Relaxed structures: Fd-3m ZnAl2O4(110) on Fd-3m Ge(110)

1 cell of ZnAl2O4(110) on 2 of Ge(110), with [1-10] along [001]; the film is strained by −0.7% and −0.7% in the plane and +0.6% along its normal. The learned potential PET-MAD placed the film on the substrate, for up to three pairs of terminations. DFT then relaxed up to 6 Å on each side of the interface, with the rest of the substrate held and the rest of the film rigid, and the same atoms of each slab alone.

The interface (28 Al, 44 Ge, 4 H, 56 O and 14 Zn atoms), relaxed in r2SCAN+rVV10:
146
Lattice="0 5.658 0 -8.0016 0 0 0 0 57.6" pbc="T T F"
H -7.991 1.942 7.295
H -3.99 1.942 7.295
H -6 5.136 7.291
H -1.999 5.136 7.291
Ge -7.998 2.852 8.537
Ge -3.997 2.852 8.537
Ge -5.997 4.229 8.537
Ge -1.997 4.229 8.537
Ge -5.998 0.001 10.508
Ge -1.997 0.001 10.508
Ge -7.998 1.418 10.508
Ge -3.997 1.418 10.508
Ge -8 2.829 12.511
Ge -3.999 2.829 12.511
Ge -5.999 4.246 12.51
Ge -1.998 4.246 12.51
Ge -6.001 0 14.511
Ge -2 0 14.511
Ge -4.001 1.415 14.511
Ge 0 1.415 14.511
Ge -4.001 2.829 16.512
Ge 0 2.829 16.512
Ge -6.001 4.244 16.512
Ge -2 4.244 16.512
Ge -6.001 0 18.512
Ge -2 0 18.512
Ge -4.001 1.415 18.512
Ge 0 1.415 18.512
Ge -4.001 2.829 20.512
Ge 0 2.829 20.512
Ge -6.001 4.244 20.512
Ge -2 4.244 20.512
Ge -6.001 0 22.513
Ge -2 0 22.513
Ge -4.001 1.415 22.513
Ge 0 1.415 22.513
Ge -7.989 2.821 24.519
Ge -3.986 2.831 24.534
Ge -5.994 4.24 24.513
Ge -1.98 4.245 24.503
Ge -6.003 0.036 26.5
Ge -1.929 0.012 26.49
Ge -3.97 1.384 26.531
Ge -7.979 1.493 26.577
Ge -6.097 4.036 28.31
Ge -1.93 4.085 28.347
Ge -3.9 2.648 28.654
Ge -7.973 2.538 28.857
O -2.516 5.185 29.811
O -6.094 5.111 30.118
Al -4.228 5.119 30.218
Zn -3.279 2.306 31.188
Zn -1.295 5.179 31.341
Al -6.375 0.825 31.526
O -4.459 0.759 31.468
O -0.126 0.987 31.529
O -0.123 3.687 31.518
O -4.439 3.876 31.525
Al -6.361 3.836 31.574
O -6.352 2.326 32.58
Al -0.357 2.335 32.724
O -6.161 5.172 32.789
O -2.237 2.335 32.912
Al -4.286 5.166 32.924
O -2.424 5.17 32.993
Al -2.297 0.933 34.247
Al -2.298 3.748 34.244
O -4.197 0.779 34.292
O -0.423 1.107 34.266
Zn -5.324 2.34 34.261
O -0.421 3.573 34.258
O -4.198 3.903 34.299
Zn -7.375 5.172 34.319
O -2.198 2.344 35.525
O -2.415 5.169 35.525
Al -0.306 2.342 35.695
Al -4.307 5.171 35.694
O -6.415 2.34 35.864
O -6.2 5.172 35.863
O -4.414 0.764 37.127
Al -6.307 0.927 37.127
O -0.198 1.09 37.127
Zn -3.289 2.336 37.128
O -0.208 3.604 37.128
Al -6.307 3.756 37.128
O -4.405 3.909 37.128
Zn -1.324 5.177 37.128
O -6.416 2.34 38.392
O -6.199 5.173 38.392
Al -0.306 2.342 38.56
Al -4.307 5.171 38.562
O -2.199 2.343 38.73
O -2.414 5.169 38.73
O -4.208 0.775 39.994
Al -2.307 0.927 39.994
O -0.404 1.08 39.994
Zn -5.325 2.348 39.994
O -0.413 3.593 39.994
Al -2.306 3.756 39.994
O -4.199 3.919 39.994
Zn -7.29 5.165 39.994
O -2.198 2.344 41.259
O -2.415 5.169 41.258
Al -0.306 2.342 41.429
Al -4.307 5.171 41.427
O -6.415 2.34 41.597
O -6.2 5.172 41.596
O -4.414 0.764 42.861
Al -6.307 0.927 42.861
O -0.198 1.09 42.861
Zn -3.289 2.336 42.861
O -0.208 3.604 42.861
Al -6.307 3.756 42.861
O -4.405 3.909 42.861
Zn -1.324 5.177 42.861
O -6.416 2.34 44.125
O -6.199 5.173 44.126
Al -0.306 2.342 44.294
Al -4.307 5.171 44.295
O -2.199 2.343 44.463
O -2.414 5.169 44.464
O -4.203 0.793 45.7
Al -2.28 0.914 45.735
O -0.412 1.107 45.727
Zn -5.367 2.342 45.741
O -0.411 3.576 45.728
Al -2.279 3.77 45.735
O -4.204 3.89 45.702
Zn -7.381 5.171 45.662
O -2.199 2.342 47.004
O -2.444 5.17 47.013
Al -4.29 5.17 47.056
O -6.16 5.171 47.18
Al -0.356 2.344 47.306
O -6.393 2.344 47.455
Zn -3.393 2.34 48.413
Al -6.436 0.795 48.459
O -4.499 0.831 48.525
O -0.183 0.989 48.526
O -0.184 3.697 48.528
Al -6.436 3.892 48.462
O -4.494 3.853 48.533
Zn -1.37 5.173 48.988
O -6.132 5.172 49.808
Al -4.32 5.175 49.765
O -2.733 5.186 50.309

The strained slab of Fd-3m ZnAl2O4(110) alone (28 Al, 56 O and 14 Zn atoms), relaxed in r2SCAN+rVV10:
98
Lattice="0 5.658 0 -8.0016 0 0 0 0 34.56" pbc="T T F"
O -2.704 5.199 6.973
O -6.105 5.195 7.459
Al -4.294 5.195 7.507
Zn -1.349 5.194 8.298
O -4.468 0.85 8.75
O -0.159 1.011 8.749
O -0.159 3.719 8.748
O -4.467 3.88 8.747
Al -6.413 0.815 8.807
Al -6.413 3.916 8.806
Zn -3.369 2.365 8.86
O -6.367 2.365 9.817
Al -0.328 2.365 9.967
O -6.135 5.194 10.086
Al -4.263 5.194 10.21
O -2.174 2.364 10.27
O -2.412 5.193 10.255
Al -2.25 0.937 11.539
O -0.383 1.13 11.545
Zn -5.337 2.364 11.528
O -0.382 3.598 11.543
Al -2.25 3.792 11.539
O -4.173 0.813 11.571
O -4.174 3.916 11.569
Zn -7.35 5.193 11.611
O -2.168 2.366 12.811
O -2.385 5.191 12.81
Al -0.277 2.364 12.98
Al -4.277 5.193 12.979
O -6.386 2.362 13.149
O -6.17 5.195 13.148
O -4.384 0.786 14.413
Al -6.277 0.949 14.413
O -0.169 1.112 14.413
Zn -3.26 2.359 14.413
O -0.178 3.627 14.413
Al -6.278 3.778 14.413
O -4.375 3.931 14.413
Zn -1.294 5.199 14.413
O -6.386 2.362 15.677
O -6.169 5.195 15.678
Al -0.276 2.364 15.846
Al -4.277 5.193 15.847
O -2.169 2.366 16.015
O -2.385 5.191 16.016
O -4.179 0.798 17.28
Al -2.277 0.949 17.28
O -0.374 1.102 17.28
Zn -5.295 2.37 17.28
O -0.384 3.615 17.279
Al -2.277 3.778 17.28
O -4.169 3.941 17.279
Zn -7.26 5.188 17.28
O -2.168 2.366 18.544
O -2.385 5.191 18.544
Al -0.277 2.364 18.714
Al -4.277 5.193 18.713
O -6.386 2.362 18.883
O -6.17 5.195 18.882
O -4.384 0.786 20.146
Al -6.277 0.949 20.146
O -0.169 1.112 20.146
Zn -3.26 2.359 20.147
O -0.178 3.627 20.146
Al -6.278 3.778 20.146
O -4.375 3.931 20.146
Zn -1.294 5.199 20.146
O -6.386 2.362 21.41
O -6.169 5.195 21.411
Al -0.276 2.364 21.579
Al -4.277 5.193 21.581
O -2.169 2.366 21.748
O -2.385 5.191 21.749
Zn -7.351 5.193 22.947
O -4.174 0.816 22.986
Al -2.25 0.936 23.02
O -0.382 1.129 23.012
Zn -5.337 2.365 23.026
O -0.381 3.598 23.013
Al -2.249 3.792 23.02
O -4.174 3.913 22.987
O -2.17 2.364 24.289
Al -4.261 5.193 24.341
O -2.414 5.193 24.298
O -6.131 5.194 24.466
Al -0.326 2.366 24.592
O -6.364 2.366 24.74
Al -6.407 0.817 25.744
Zn -3.364 2.363 25.698
Al -6.407 3.915 25.748
O -4.469 0.853 25.81
O -0.154 1.012 25.811
O -0.154 3.719 25.813
O -4.464 3.876 25.818
Zn -1.34 5.195 26.274
Al -4.29 5.197 27.05
O -6.103 5.195 27.094
O -2.703 5.208 27.595
